Relaxed structures: Al0.1875Ga0.8125N/In0.125Al0.8125Ga0.0625N on Al0.1875Ga0.8125N(0001)

Each layer is strained to the substrate's lattice, and an alloy is one quasirandom cell.

Bulk In0.125Al0.8125Ga0.0625N, strained in its (0001) plane (13 Al, 1 Ga, 2 In and 16 N atoms), relaxed in r2SCAN+rVV10:
32
Lattice="6.334 0 0 -3.167 5.4854 0 0 0 10.1564" pbc="T T T"
N 0.138 3.595 0.55
N 4.752 0.9 0.636
N 1.58 1.059 0.581
N 3.03 3.599 0.561
Al -0.006 1.849 1.197
Al 3.172 1.848 1.195
In -1.58 4.556 1.233
Al 1.582 4.559 1.241
N -0.122 1.918 3.094
N 3.292 1.914 3.1
N 1.582 4.568 3.188
N -1.579 4.434 3.343
Al 4.755 0.931 3.751
In 1.583 0.961 3.845
Al 0.009 3.643 3.837
Al 3.16 3.647 3.826
N 4.791 0.894 5.681
N 3.158 3.679 5.739
N 0.01 3.638 5.762
N 1.549 0.891 5.962
Al 1.584 4.574 6.326
Al -0.024 1.826 6.39
Ga 3.199 1.825 6.39
Al -1.584 4.539 6.382
N 1.582 4.584 8.226
N -0.029 1.826 8.277
N 3.186 1.825 8.332
N -1.587 4.553 8.301
Al 1.574 0.928 8.834
Al 0.023 3.65 8.834
Al 3.139 3.655 8.846
Al 4.753 0.9 8.884

A superlattice of the two layers (25 Al, 19 Ga, 4 In and 48 N atoms), relaxed in r2SCAN:
96
Lattice="6.334 0 0 -3.167 5.4854 0 0 0 30.6741" pbc="T T T"
N 4.747 0.948 0.617
N 0.014 3.589 0.635
N 3.149 3.585 0.626
N 1.584 0.941 0.873
Al -0.021 1.818 1.306
Al 3.185 1.822 1.316
Ga -1.589 4.522 1.286
Ga 1.585 4.562 1.263
N -0.019 1.826 3.186
N 3.182 1.867 3.206
N -1.62 4.529 3.243
N 1.618 4.546 3.227
Ga 1.582 0.911 3.807
Ga 4.748 0.908 3.849
Ga 0 3.647 3.845
Al 3.165 3.645 3.843
N 3.163 3.653 5.738
N 1.583 0.913 5.77
N 4.751 0.91 5.796
N 0.002 3.653 5.795
Ga 0.004 1.823 6.421
Ga 3.163 1.83 6.408
Ga -1.59 4.57 6.405
Ga 1.59 4.565 6.421
N 0.004 1.829 8.373
N 3.165 1.831 8.361
N -1.585 4.577 8.366
N 1.586 4.574 8.378
Ga 1.587 0.917 9.015
Ga 4.749 0.922 9.005
Ga -0.003 3.659 9.004
Ga 3.172 3.657 9.005
N 1.588 0.957 10.983
N 4.75 0.963 10.966
N -0.003 3.627 10.962
N 3.173 3.623 10.956
Al -0.002 1.83 11.552
Al 3.172 1.834 11.562
Ga -1.585 4.579 11.591
Ga 1.588 4.583 11.554
N -0.005 1.831 13.438
N 3.177 1.873 13.457
N 1.622 4.571 13.496
N -1.616 4.564 13.562
Ga 4.752 0.924 14.125
Ga 1.587 0.956 14.116
Ga 0.027 3.653 14.103
Al 3.146 3.651 14.104
N 0.137 3.596 16.035
N 3.034 3.595 15.98
N 4.753 0.916 16.105
N 1.586 1.076 16.074
Al -0.008 1.856 16.671
Al 3.18 1.862 16.664
In -1.588 4.561 16.682
Al 1.592 4.563 16.684
N -0.121 1.921 18.557
N 3.298 1.924 18.557
N 1.589 4.573 18.631
N -1.578 4.441 18.789
Al 4.758 0.935 19.209
In 1.588 0.966 19.298
Al 0.011 3.65 19.284
Al 3.164 3.655 19.282
N 4.791 0.895 21.13
N 0.011 3.642 21.204
N 3.159 3.684 21.186
N 1.549 0.893 21.409
Al -0.024 1.83 21.835
Ga 3.199 1.829 21.838
Al -1.583 4.542 21.83
Al 1.583 4.576 21.776
N -0.031 1.827 23.716
N -1.588 4.553 23.741
N 1.58 4.584 23.668
N 3.185 1.826 23.773
Al 1.572 0.929 24.274
Al 4.752 0.9 24.324
Al 0.021 3.649 24.279
Al 3.138 3.655 24.289
N 0.135 3.593 26.146
N 4.75 0.897 26.222
N 1.577 1.057 26.168
N 3.026 3.598 26.153
Al -0.01 1.844 26.787
Al 3.17 1.843 26.78
In -1.584 4.555 26.827
Al 1.579 4.559 26.834
N -0.127 1.906 28.678
N 3.29 1.905 28.671
N 1.58 4.569 28.775
N -1.585 4.432 28.931
Al 4.747 0.932 29.349
In 1.583 0.96 29.434
Al 0.007 3.635 29.408
Al 3.155 3.633 29.402

A superlattice of the two layers (23 Al, 22 Ga, 3 In and 48 N atoms), relaxed in r2SCAN:
96
Lattice="6.334 0 0 -3.167 5.4854 0 0 0 30.6741" pbc="T T T"
N -0.023 1.823 0.635
N -1.624 4.521 0.635
N 1.615 4.543 0.615
N 3.174 1.86 0.711
Ga 1.57 0.893 1.254
Ga 4.75 0.893 1.292
Ga -0.002 3.65 1.271
Al 3.16 3.656 1.276
N 1.575 0.905 3.213
N 4.749 0.903 3.236
N -0.002 3.654 3.226
N 3.158 3.658 3.174
Ga 3.159 1.829 3.837
Ga -0.002 1.822 3.857
Ga -1.594 4.564 3.85
Ga 1.584 4.562 3.866
N -0.002 1.824 5.81
N 3.163 1.826 5.794
N -1.588 4.571 5.81
N 1.582 4.57 5.821
Ga 3.166 3.649 6.444
Ga -0.005 3.653 6.445
Ga 1.584 0.915 6.45
Ga 4.745 0.918 6.45
N 1.586 0.954 8.418
N 4.748 0.956 8.419
N -0.002 3.618 8.401
N 3.169 3.614 8.394
Al 0.001 1.825 9
Al 3.166 1.829 9.011
Ga -1.586 4.572 9.013
Ga 1.587 4.571 9.003
N 0.005 1.827 10.892
N 3.167 1.87 10.912
N -1.616 4.555 10.97
N 1.623 4.553 10.951
Ga 4.752 0.917 11.548
Ga 1.588 0.923 11.568
Ga 0.009 3.655 11.551
Al 3.165 3.654 11.552
N 3.161 3.662 13.446
N 1.588 0.919 13.541
N 4.754 0.91 13.497
N 0.013 3.664 13.497
Ga -0.014 1.845 14.14
Ga 3.19 1.851 14.135
Ga -1.586 4.549 14.121
Ga 1.593 4.57 14.156
N -0.121 1.906 16.078
N 3.299 1.908 16.08
N -1.58 4.42 16.063
N 1.588 4.571 16.146
In 1.589 0.91 16.731
Al 4.759 0.926 16.709
Al -0.008 3.654 16.72
Al 3.183 3.659 16.717
N 4.792 0.903 18.611
N -0.004 3.661 18.646
N 3.178 3.705 18.628
N 1.552 0.897 18.851
Al 1.586 4.581 19.224
Al -0.02 1.842 19.284
Ga 3.198 1.843 19.284
Al -1.58 4.557 19.303
N 1.584 4.586 21.119
N -0.024 1.837 21.168
N 3.186 1.835 21.223
N -1.585 4.563 21.206
Al 1.576 0.94 21.736
Al 0.026 3.656 21.735
Al 3.14 3.662 21.748
Al 4.755 0.908 21.775
N 1.581 1.064 23.632
N 0.139 3.598 23.6
N 3.03 3.603 23.611
N 4.753 0.904 23.68
Al -0.007 1.853 24.25
Al 3.174 1.851 24.246
In -1.579 4.559 24.284
Al 1.582 4.564 24.291
N -0.125 1.916 26.142
N 3.295 1.913 26.143
N 1.581 4.57 26.23
N -1.579 4.433 26.388
Al 4.754 0.93 26.809
In 1.585 0.962 26.888
Al 0.01 3.643 26.883
Al 3.158 3.646 26.869
N 4.786 0.887 28.74
N 0.012 3.635 28.801
N 3.152 3.675 28.771
N 1.549 0.887 28.997
Al -0.021 1.825 29.43
Ga 3.189 1.828 29.443
Al -1.589 4.531 29.408
Al 1.584 4.562 29.382
